Relaxed structures: P6222 NbGe2(10-10) on Pnma TiSi(210)

3 cells of NbGe2(10-10) on 2 of TiSi(210), with [1-210] along [001]; the film is strained by +0.6% and −4.1% in the plane and +1.6% along its normal. The learned potential PET-MAD placed the film on the substrate, for up to three pairs of terminations. DFT then relaxed up to 6 Å on each side of the interface, with the rest of the substrate held and the rest of the film rigid, and the same atoms of each slab alone.

The interface (54 Ge, 27 Nb, 40 Si and 40 Ti atoms), relaxed in r2SCAN+rVV10:
161
Lattice="4.9881 0 0 0 19.4799 0 0 0 38.4" pbc="T T F"
Si 0.737 1.668 7.051
Si 1.755 6.538 7.051
Si 0.737 11.408 7.051
Si 1.755 16.278 7.051
Ti 1.88 4.033 7.49
Ti 0.613 8.901 7.489
Ti 1.88 13.773 7.49
Ti 0.613 18.641 7.489
Si 4.323 3.433 7.764
Si 3.159 8.303 7.762
Si 4.323 13.173 7.764
Si 3.159 18.043 7.762
Ti 3.141 1.139 7.907
Ti 4.34 6.01 7.91
Ti 3.141 10.879 7.907
Ti 4.34 15.75 7.91
Si 0.66 4.338 9.634
Si 1.832 9.208 9.632
Si 0.66 14.078 9.634
Si 1.832 18.948 9.632
Ti 0.654 1.777 9.72
Ti 1.839 6.647 9.719
Ti 0.654 11.517 9.72
Ti 1.839 16.387 9.719
Ti 3.108 3.752 10.23
Ti 4.372 8.623 10.231
Ti 3.108 13.492 10.23
Ti 4.372 18.363 10.231
Si 3.243 1.203 10.41
Si 4.238 6.073 10.41
Si 3.243 10.943 10.41
Si 4.238 15.813 10.41
Si 1.772 2.121 12.025
Si 0.722 6.991 12.025
Si 1.772 11.861 12.025
Si 0.722 16.731 12.025
Ti 0.639 4.425 12.171
Ti 1.855 9.295 12.171
Ti 0.639 14.165 12.171
Ti 1.855 19.035 12.171
Ti 4.349 1.549 12.663
Ti 3.133 6.419 12.663
Ti 4.349 11.289 12.663
Ti 3.133 16.159 12.663
Si 3.221 3.856 12.81
Si 4.26 8.721 12.807
Si 3.214 13.598 12.793
Si 4.27 18.462 12.803
Si 1.761 4.802 14.42
Si 0.704 9.658 14.447
Si 1.792 14.567 14.432
Si 0.713 19.433 14.426
Ti 1.87 2.25 14.583
Ti 0.601 7.101 14.605
Ti 1.855 11.981 14.559
Ti 0.642 16.871 14.631
Ti 4.358 4.253 15.113
Ti 3.092 9.095 15.093
Ti 4.366 13.976 15.056
Ti 3.121 18.846 15.072
Si 4.275 1.687 15.239
Si 3.156 6.542 15.208
Si 4.254 11.392 15.2
Si 3.221 16.28 15.296
Si 0.737 12.327 16.785
Ti 0.647 0.089 16.948
Si 0.743 2.614 16.903
Ti 1.996 4.806 16.952
Si 1.702 7.391 17.009
Ti 0.591 9.779 16.996
Ti 1.875 14.626 16.959
Si 1.747 17.249 16.979
Ti 4.251 6.858 17.43
Ti 3.111 11.717 17.454
Ti 3.187 2.058 17.568
Si 4.309 14.031 17.623
Si 3.245 19.006 17.642
Si 3.174 9.161 17.68
Ti 4.308 16.634 17.702
Si 4.451 4.355 17.895
Ge 1.712 16.056 19.239
Nb 1.093 5.905 19.314
Nb 0.807 12.357 19.286
Ge 0.101 1.391 19.444
Nb 1.41 18.626 19.376
Ge 2.238 3.61 19.519
Ge 4.896 8.187 19.646
Ge 1.992 10.059 19.641
Ge 4.62 14.572 19.938
Ge 3.344 12.264 20.21
Ge 3.548 5.838 20.322
Ge 3.795 18.829 20.383
Nb 2.361 1.501 21.137
Nb 4.838 3.646 21.073
Nb 2.298 7.994 21.281
Nb 4.718 10.172 21.28
Nb 2.174 14.425 21.278
Nb 4.865 16.667 21.3
Ge 1.04 5.795 22.044
Ge 0.981 12.304 22.07
Ge 1.15 18.829 22.076
Ge 4.835 1.499 22.573
Ge 2.309 3.652 22.596
Ge 2.347 16.664 22.596
Ge 4.83 7.976 22.665
Ge 2.244 10.166 22.671
Ge 4.784 14.474 22.745
Nb 3.551 5.813 23.42
Nb 3.505 12.312 23.445
Nb 3.594 18.831 23.46
Ge 2.294 1.516 24.081
Ge 4.84 3.634 24.065
Ge 2.267 7.995 24.09
Ge 4.809 10.142 24.106
Ge 2.245 14.513 24.088
Ge 4.836 16.646 24.113
Ge 1.061 5.825 24.805
Ge 1.061 12.318 24.805
Ge 1.061 18.811 24.805
Nb 4.797 1.496 25.56
Nb 2.304 3.656 25.562
Nb 4.797 7.989 25.56
Nb 2.304 10.149 25.562
Nb 4.797 14.482 25.56
Nb 2.304 16.642 25.562
Ge 3.552 5.822 26.351
Ge 3.552 12.315 26.351
Ge 3.552 18.808 26.351
Ge 4.779 3.646 27.049
Ge 4.779 10.139 27.049
Ge 4.779 16.633 27.049
Ge 2.331 1.507 27.056
Ge 2.331 8.001 27.056
Ge 2.331 14.494 27.056
Nb 1.058 5.824 27.677
Nb 1.058 12.317 27.677
Nb 1.058 18.81 27.677
Ge 4.777 1.449 28.507
Ge 2.337 3.707 28.509
Ge 4.777 7.942 28.507
Ge 2.337 10.201 28.509
Ge 4.777 14.436 28.507
Ge 2.337 16.694 28.509
Ge 3.558 5.826 29.457
Ge 3.558 12.319 29.457
Ge 3.558 18.812 29.457
Nb 2.254 1.508 29.867
Nb 4.856 3.649 29.859
Nb 2.254 8.001 29.867
Nb 4.856 10.142 29.859
Nb 2.254 14.495 29.867
Nb 4.856 16.636 29.859
Ge 1.063 5.822 30.678
Ge 1.063 12.315 30.678
Ge 1.063 18.809 30.678
Ge 4.574 1.392 31.362
Ge 2.55 3.773 31.367
Ge 4.574 7.885 31.362
Ge 2.55 10.267 31.367
Ge 4.574 14.378 31.362
Ge 2.55 16.76 31.367

The strained slab of P6222 NbGe2(10-10) alone (54 Ge and 27 Nb atoms), relaxed in r2SCAN+rVV10:
81
Lattice="4.9881 0 0 0 19.4799 0 0 0 25.6" pbc="T T F"
Nb 1.068 5.81 6.828
Nb 1.068 12.304 6.829
Nb 1.066 18.797 6.828
Ge 0.029 1.649 7.01
Ge 2.127 3.489 7.018
Ge 0.031 8.141 7.01
Ge 2.128 9.984 7.021
Ge 0.027 14.634 7.013
Ge 2.124 16.477 7.018
Ge 3.564 5.814 7.793
Ge 3.563 12.308 7.803
Ge 3.562 18.802 7.792
Nb 2.319 1.456 8.665
Nb 4.81 3.678 8.661
Nb 2.32 7.947 8.665
Nb 4.811 10.17 8.662
Nb 2.318 14.443 8.667
Nb 4.809 16.666 8.66
Ge 1.07 5.813 9.496
Ge 1.069 12.307 9.493
Ge 1.069 18.801 9.496
Ge 4.827 1.475 10.041
Ge 2.3 3.66 10.043
Ge 4.828 7.967 10.041
Ge 2.299 10.151 10.044
Ge 4.828 14.463 10.043
Ge 2.299 16.648 10.043
Nb 3.563 5.813 10.841
Nb 3.563 12.308 10.835
Nb 3.563 18.802 10.841
Ge 2.286 1.504 11.515
Ge 4.841 3.631 11.514
Ge 2.287 7.997 11.515
Ge 4.84 10.126 11.514
Ge 2.287 14.489 11.515
Ge 4.84 16.619 11.514
Ge 1.071 5.816 12.23
Ge 1.071 12.309 12.23
Ge 1.071 18.802 12.23
Nb 4.807 1.486 12.985
Nb 2.315 3.646 12.986
Nb 4.807 7.98 12.985
Nb 2.315 10.14 12.986
Nb 4.807 14.473 12.985
Nb 2.315 16.633 12.986
Ge 3.562 5.813 13.775
Ge 3.562 12.306 13.775
Ge 3.562 18.799 13.775
Ge 2.341 1.498 14.48
Ge 4.79 3.637 14.473
Ge 2.341 7.991 14.48
Ge 4.79 10.13 14.473
Ge 2.341 14.485 14.48
Ge 4.79 16.623 14.473
Nb 1.069 5.814 15.102
Nb 1.069 12.308 15.102
Nb 1.069 18.801 15.102
Ge 4.788 1.44 15.932
Ge 2.348 3.698 15.934
Ge 4.788 7.933 15.932
Ge 2.348 10.191 15.934
Ge 4.788 14.427 15.932
Ge 2.348 16.685 15.934
Ge 3.569 5.816 16.882
Ge 3.569 12.31 16.882
Ge 3.569 18.803 16.882
Nb 2.265 1.499 17.291
Nb 4.867 3.64 17.283
Nb 2.265 7.992 17.291
Nb 4.867 10.133 17.283
Nb 2.265 14.485 17.291
Nb 4.867 16.626 17.283
Ge 1.073 5.813 18.102
Ge 1.073 12.306 18.102
Ge 1.073 18.799 18.102
Ge 4.585 1.382 18.786
Ge 2.56 3.764 18.792
Ge 4.585 7.876 18.786
Ge 2.56 10.258 18.792
Ge 4.585 14.369 18.786
Ge 2.56 16.751 18.792

The interface (54 Ge, 27 Nb, 40 Si and 40 Ti atoms), relaxed in r2SCAN+rVV10:
161
Lattice="4.9881 0 0 0 19.4799 0 0 0 38.4" pbc="T T F"
Si 0.737 1.668 7.131
Si 1.755 6.538 7.131
Si 0.737 11.408 7.131
Si 1.755 16.278 7.131
Ti 1.88 4.033 7.571
Ti 0.613 8.901 7.569
Ti 1.88 13.773 7.571
Ti 0.613 18.641 7.569
Si 4.323 3.433 7.844
Si 3.159 8.303 7.843
Si 4.323 13.173 7.844
Si 3.159 18.043 7.843
Ti 3.141 1.139 7.988
Ti 4.34 6.01 7.99
Ti 3.141 10.879 7.988
Ti 4.34 15.75 7.99
Si 0.66 4.338 9.714
Si 1.832 9.208 9.712
Si 0.66 14.078 9.714
Si 1.832 18.948 9.712
Ti 0.654 1.777 9.8
Ti 1.839 6.647 9.8
Ti 0.654 11.517 9.8
Ti 1.839 16.387 9.8
Ti 3.108 3.752 10.31
Ti 4.372 8.623 10.311
Ti 3.108 13.492 10.31
Ti 4.372 18.363 10.311
Si 3.243 1.203 10.49
Si 4.238 6.073 10.491
Si 3.243 10.943 10.49
Si 4.238 15.813 10.491
Si 1.772 2.121 12.105
Si 0.722 6.991 12.105
Si 1.772 11.861 12.105
Si 0.722 16.731 12.105
Ti 0.639 4.425 12.252
Ti 1.855 9.295 12.252
Ti 0.639 14.165 12.252
Ti 1.855 19.035 12.252
Ti 4.349 1.549 12.743
Ti 3.133 6.419 12.743
Ti 4.349 11.289 12.743
Ti 3.133 16.159 12.743
Si 3.221 3.853 12.899
Si 4.269 8.725 12.889
Si 3.21 13.595 12.872
Si 4.269 18.47 12.895
Si 1.767 4.821 14.508
Si 0.737 9.69 14.503
Si 1.758 14.545 14.51
Si 0.714 19.426 14.556
Ti 1.856 2.271 14.704
Ti 0.671 7.146 14.665
Ti 1.866 11.983 14.664
Ti 0.596 16.855 14.67
Ti 4.338 13.977 15.13
Ti 4.355 4.251 15.231
Si 3.225 6.555 15.249
Ti 3.148 9.129 15.183
Ti 3.123 18.856 15.175
Si 4.29 11.415 15.289
Si 3.165 16.283 15.301
Si 4.257 1.689 15.356
Si 0.746 2.603 17.005
Ti 1.936 4.931 17.009
Si 1.945 7.488 17.024
Ti 0.683 9.742 17.026
Si 0.671 12.342 16.997
Ti 1.768 14.689 17.039
Si 1.74 17.266 16.959
Ti 0.522 0.067 17.145
Ti 4.532 6.903 17.34
Ti 3.078 11.731 17.495
Ti 4.331 16.608 17.535
Ti 3.196 2.147 17.741
Si 4.182 14.087 17.698
Si 2.966 19.092 17.773
Si 4.461 4.375 17.938
Si 3.36 9.181 17.908
Ge 3.337 6.081 19.288
Ge 2.28 16.277 19.265
Ge 1.793 3.692 19.392
Ge 1.716 10.253 19.382
Ge 4.468 18.511 19.418
Ge 0.476 1.494 19.704
Ge 0.36 7.993 19.704
Ge 4.053 12.549 19.672
Ge 0.574 14.554 19.868
Nb 1.825 18.755 20.625
Nb 4.219 3.629 20.706
Nb 4.184 10.152 20.73
Nb 1.547 5.813 20.94
Nb 1.672 12.304 20.933
Nb 4.266 16.574 20.98
Ge 3.006 1.444 21.483
Ge 2.88 8.005 21.53
Ge 2.981 14.436 21.611
Ge 1.743 3.579 22.249
Ge 4.082 5.811 22.209
Ge 1.767 16.647 22.245
Ge 1.681 10.113 22.288
Ge 4.205 18.8 22.284
Ge 4.19 12.271 22.352
Nb 0.462 1.463 23.016
Nb 0.422 7.946 23.021
Nb 0.476 14.473 23.065
Ge 4.172 3.643 23.67
Ge 1.691 5.777 23.706
Ge 4.151 10.106 23.714
Ge 1.744 12.286 23.725
Ge 4.185 16.623 23.741
Ge 1.75 18.775 23.688
Ge 2.962 1.472 24.37
Ge 2.921 7.938 24.387
Ge 2.958 14.458 24.422
Nb 1.7 3.63 25.165
Nb 4.196 5.79 25.167
Nb 1.7 10.123 25.165
Nb 4.196 12.283 25.167
Nb 1.7 16.616 25.165
Nb 4.196 18.776 25.167
Ge 0.452 1.466 25.92
Ge 0.452 7.959 25.92
Ge 0.452 14.453 25.92
Ge 4.218 3.654 26.649
Ge 1.678 5.769 26.645
Ge 4.218 10.147 26.649
Ge 1.678 12.262 26.645
Ge 4.218 16.641 26.649
Ge 1.678 18.755 26.645
Nb 2.947 1.464 27.313
Nb 2.947 7.957 27.313
Nb 2.947 14.451 27.313
Ge 1.727 3.612 28.156
Ge 4.172 5.811 28.154
Ge 1.727 10.105 28.156
Ge 4.172 12.304 28.154
Ge 1.727 16.599 28.156
Ge 4.172 18.798 28.154
Ge 0.456 1.465 28.673
Ge 0.456 7.958 28.673
Ge 0.456 14.452 28.673
Nb 4.226 3.598 29.491
Nb 1.672 5.829 29.49
Nb 4.226 10.091 29.491
Nb 1.672 12.322 29.49
Nb 4.226 16.585 29.491
Nb 1.672 18.815 29.49
Ge 2.954 1.465 30.463
Ge 2.954 7.958 30.463
Ge 2.954 14.452 30.463
Ge 1.564 3.796 31.147
Ge 1.564 10.289 31.147
Ge 1.564 16.783 31.147
Ge 4.353 5.616 31.154
Ge 4.353 12.11 31.154
Ge 4.353 18.603 31.154
Nb 0.459 1.461 31.335
Nb 0.459 7.954 31.335
Nb 0.459 14.447 31.335

The strained slab of P6222 NbGe2(10-10) alone (54 Ge and 27 Nb atoms), relaxed in r2SCAN+rVV10:
81
Lattice="4.9881 0 0 0 19.4799 0 0 0 25.6" pbc="T T F"
Ge 1.924 3.51 6.851
Ge 4.015 5.906 6.851
Ge 1.925 10.004 6.85
Ge 4.014 12.399 6.851
Ge 1.925 16.497 6.85
Ge 4.014 18.891 6.851
Ge 0.475 1.461 7.496
Ge 0.476 7.955 7.496
Ge 0.476 14.448 7.496
Nb 4.289 3.65 8.302
Nb 1.649 5.766 8.302
Nb 4.289 10.143 8.303
Nb 1.649 12.259 8.302
Nb 4.29 16.636 8.303
Nb 1.649 18.752 8.302
Ge 2.969 1.461 8.887
Ge 2.97 7.954 8.886
Ge 2.97 14.447 8.886
Ge 1.764 3.589 9.699
Ge 4.174 5.827 9.699
Ge 1.764 10.082 9.699
Ge 4.174 12.32 9.7
Ge 1.765 16.575 9.699
Ge 4.174 18.813 9.699
Nb 0.475 1.461 10.498
Nb 0.475 7.955 10.498
Nb 0.475 14.448 10.498
Ge 4.185 3.63 11.13
Ge 1.753 5.785 11.13
Ge 4.185 10.124 11.13
Ge 1.753 12.278 11.13
Ge 4.185 16.617 11.13
Ge 1.753 18.772 11.13
Ge 2.969 1.461 11.851
Ge 2.969 7.954 11.851
Ge 2.969 14.447 11.851
Nb 1.722 3.627 12.612
Nb 4.217 5.787 12.614
Nb 1.722 10.121 12.612
Nb 4.217 12.28 12.614
Nb 1.722 16.614 12.612
Nb 4.217 18.774 12.614
Ge 0.474 1.464 13.366
Ge 0.474 7.957 13.366
Ge 0.474 14.45 13.366
Ge 4.24 3.652 14.095
Ge 1.7 5.766 14.091
Ge 4.24 10.145 14.095
Ge 1.7 12.259 14.091
Ge 4.24 16.638 14.095
Ge 1.7 18.753 14.091
Nb 2.969 1.462 14.76
Nb 2.969 7.955 14.76
Nb 2.969 14.448 14.76
Ge 1.749 3.61 15.602
Ge 4.194 5.809 15.601
Ge 1.749 10.103 15.602
Ge 4.194 12.302 15.601
Ge 1.749 16.596 15.602
Ge 4.194 18.795 15.601
Ge 0.478 1.463 16.12
Ge 0.478 7.956 16.12
Ge 0.478 14.449 16.12
Nb 4.248 3.596 16.938
Nb 1.694 5.826 16.937
Nb 4.248 10.089 16.938
Nb 1.694 12.319 16.937
Nb 4.248 16.582 16.938
Nb 1.694 18.813 16.937
Ge 2.975 1.463 17.91
Ge 2.975 7.956 17.91
Ge 2.975 14.449 17.91
Ge 1.586 3.794 18.594
Ge 4.375 5.614 18.6
Ge 1.586 10.287 18.594
Ge 4.375 12.107 18.6
Ge 1.586 16.78 18.594
Ge 4.375 18.601 18.6
Nb 0.481 1.458 18.782
Nb 0.481 7.952 18.782
Nb 0.481 14.445 18.782
